Relaxed structures: Pnma ThS2(011) on F-43m AlAs(110)

1 cell of ThS2(011) on 3 of AlAs(110), with [100] along [1-1-2]; the film is strained by +1.9% and −4.5% in the plane and +1.5% along its normal. The learned potential PET-MAD placed the film on the substrate, for up to three pairs of terminations. DFT then relaxed up to 6 Å on each side of the interface, with the rest of the substrate held and the rest of the film rigid, and the same atoms of each slab alone.

The interface (27 Al, 27 As, 48 S and 24 Th atoms), relaxed in r2SCAN+rVV10:
126
Lattice="4.0073 5.6672 0 -8.0146 5.6672 0 0 0 53.76" pbc="T T F"
As -2.008 4.08 6.808
As 2 4.08 6.808
As -2.008 9.747 6.808
Al -4.011 5.238 7.487
Al -0.003 5.238 7.487
Al -4.011 10.905 7.487
Al -2.003 2.849 8.929
Al 2.004 2.848 8.929
Al -2.003 8.516 8.929
As -0.001 1.425 9.043
As -4.008 7.093 9.043
As -0.001 7.093 9.043
As -2.003 4.222 11.006
As 2.005 4.222 11.006
Al -4.006 5.652 11.046
Al 0.001 5.652 11.046
As -2.003 9.889 11.006
Al -4.006 11.32 11.046
As 0 1.417 13.029
Al -2.004 2.834 13.029
Al 2.004 2.834 13.029
As -4.007 7.084 13.029
As 0 7.084 13.029
Al -2.004 8.501 13.029
Al 0 0 15.032
As -6.011 4.25 15.032
As -2.004 4.25 15.032
As 2.004 4.25 15.032
Al -4.007 5.667 15.032
Al 0 5.667 15.032
As 0 1.417 17.036
Al -2.004 2.834 17.036
Al 2.004 2.834 17.036
As -4.007 7.084 17.036
As 0 7.084 17.036
Al -2.004 8.501 17.036
As 1.993 4.237 19.029
As -1.974 4.275 19.028
Al -4.019 5.635 19.03
Al 0.016 5.698 19.025
Al 3.986 5.669 19.047
As -2.043 9.899 19.071
As 0.035 7.262 20.916
Al -5.991 8.385 20.95
As -0.028 1.403 21.088
Al -1.943 2.986 21.114
As -4.026 6.954 21.078
Al -2.082 8.477 21.102
Al 0.053 5.699 22.721
As 1.935 4.19 22.858
Al -3.994 11.153 22.965
Al -4.182 5.476 23.105
As -1.901 4.337 23.196
As -2.099 9.607 23.293
S -4.797 7.248 24.644
S 0.471 6.913 24.653
S -0.207 0.795 25.111
Th 1.961 4.268 25.724
S -3.645 4.571 25.68
Th -2.179 6.947 25.718
Th -2.022 2.571 26.6
Th -5.914 5.586 26.714
S -0.57 4.884 26.807
S -3.649 9.134 26.835
S 1.264 2.363 27.809
S -0.602 8.145 27.853
S 2.217 5.862 28.326
S -3.607 6.216 28.461
S -1.847 3.414 29.329
S -6.652 5.121 29.396
Th -0.531 5.86 29.517
Th -4.51 8.728 29.546
Th -0.234 1.43 30.574
Th -4.221 4.268 30.582
S 1.056 3.902 30.747
S -2.119 7.906 30.74
S -5.188 6.849 31.675
S 1.044 7.161 31.681
S -1.999 5.045 32.325
S -4.227 10.407 32.318
S -0.223 2.325 33.252
S -5.066 3.984 33.259
Th 1.064 4.797 33.422
Th -2.958 7.622 33.416
Th -2.635 3.146 34.476
Th -6.662 5.975 34.468
S -0.531 6.784 34.635
S -5.371 8.447 34.641
S -3.601 5.727 35.569
S 2.631 6.039 35.575
S -0.412 3.923 36.219
S -2.64 9.285 36.212
S -6.65 6.87 37.146
S -3.479 2.862 37.153
Th -1.371 6.5 37.31
Th -5.364 9.342 37.316
Th -1.048 2.024 38.37
Th -5.074 4.853 38.362
S 1.056 5.662 38.529
S -3.784 7.325 38.535
S -2.014 4.605 39.464
S -3.797 10.584 39.469
S 1.175 2.801 40.113
S -1.053 8.162 40.106
S -1.892 1.74 41.047
S -5.063 5.747 41.04
Th 0.216 5.378 41.204
Th -3.777 8.22 41.21
Th 0.477 0.868 42.201
Th -3.456 3.813 42.198
S 2.618 4.481 42.399
S -2.14 6.252 42.408
S -0.432 3.447 43.391
S -2.18 9.472 43.392
S -5.341 7.234 43.851
S 0.628 7.173 43.853
S -0.5 0.453 44.933
S -3.388 4.867 44.929
Th 1.909 3.897 45.14
Th -1.819 7.109 45.146
Th -1.816 2.799 45.908
Th -6.038 5.325 45.906
S -0.342 5.069 46.513
S -3.682 8.844 46.502
S 1.009 2.061 47.057
S -0.399 8.574 47.066

The strained slab of Pnma ThS2(011) alone (48 S and 24 Th atoms), relaxed in r2SCAN+rVV10:
72
Lattice="4.0073 5.6672 0 -8.0146 5.6672 0 0 0 35.84" pbc="T T F"
S 0.272 6.797 6.716
S -5.113 7.681 6.722
S -0.424 0.868 7.283
S -3.765 4.647 7.282
Th 1.919 4.394 7.854
Th -2.299 6.929 7.854
Th -2.284 2.583 8.61
Th -5.999 5.827 8.618
S -0.73 4.832 8.839
S -3.596 9.28 8.84
S 1.266 2.48 9.926
S -0.71 8.182 9.925
S 2.101 5.9 10.393
S -3.656 6.255 10.394
S -1.935 3.442 11.368
S -6.692 5.214 11.378
Th -0.602 5.874 11.562
Th -4.537 8.813 11.562
Th -0.298 1.476 12.601
Th -4.286 4.314 12.608
S 0.992 3.948 12.773
S -2.183 7.952 12.767
S -5.252 6.895 13.702
S 0.98 7.207 13.707
S -4.291 10.453 14.344
S -2.063 5.091 14.351
S -0.287 2.37 15.278
S -5.13 4.03 15.285
Th 1 4.843 15.448
Th -3.023 7.668 15.442
Th -2.699 3.192 16.502
Th -6.726 6.021 16.495
S -0.596 6.83 16.661
S -5.436 8.493 16.667
S -3.665 5.773 17.596
S 2.567 6.085 17.601
S -0.476 3.969 18.245
S -2.704 9.33 18.238
S -3.543 2.908 19.179
S -6.714 6.915 19.172
Th 2.587 3.72 19.342
Th -1.436 6.546 19.336
Th -1.112 2.07 20.396
Th -5.139 4.899 20.389
S 0.991 5.708 20.555
S -3.849 7.37 20.561
S -2.078 4.651 21.49
S -3.861 10.63 21.495
S 1.111 2.847 22.139
S -1.117 8.208 22.132
S -1.956 1.785 23.073
S -5.127 5.793 23.066
Th 0.151 5.424 23.23
Th -3.841 8.265 23.236
Th 0.413 0.914 24.227
Th -3.52 3.859 24.224
S 2.554 4.527 24.426
S -2.205 6.298 24.434
S -0.496 3.493 25.417
S -2.244 9.517 25.418
S 0.564 7.219 25.879
S -5.405 7.28 25.877
S -0.565 0.499 26.959
S -3.452 4.913 26.955
Th 1.845 3.943 27.166
Th -1.883 7.155 27.172
Th -1.881 2.844 27.934
Th -6.102 5.371 27.932
S -0.406 5.115 28.539
S -3.746 8.89 28.528
S 0.945 2.106 29.083
S -0.463 8.62 29.092
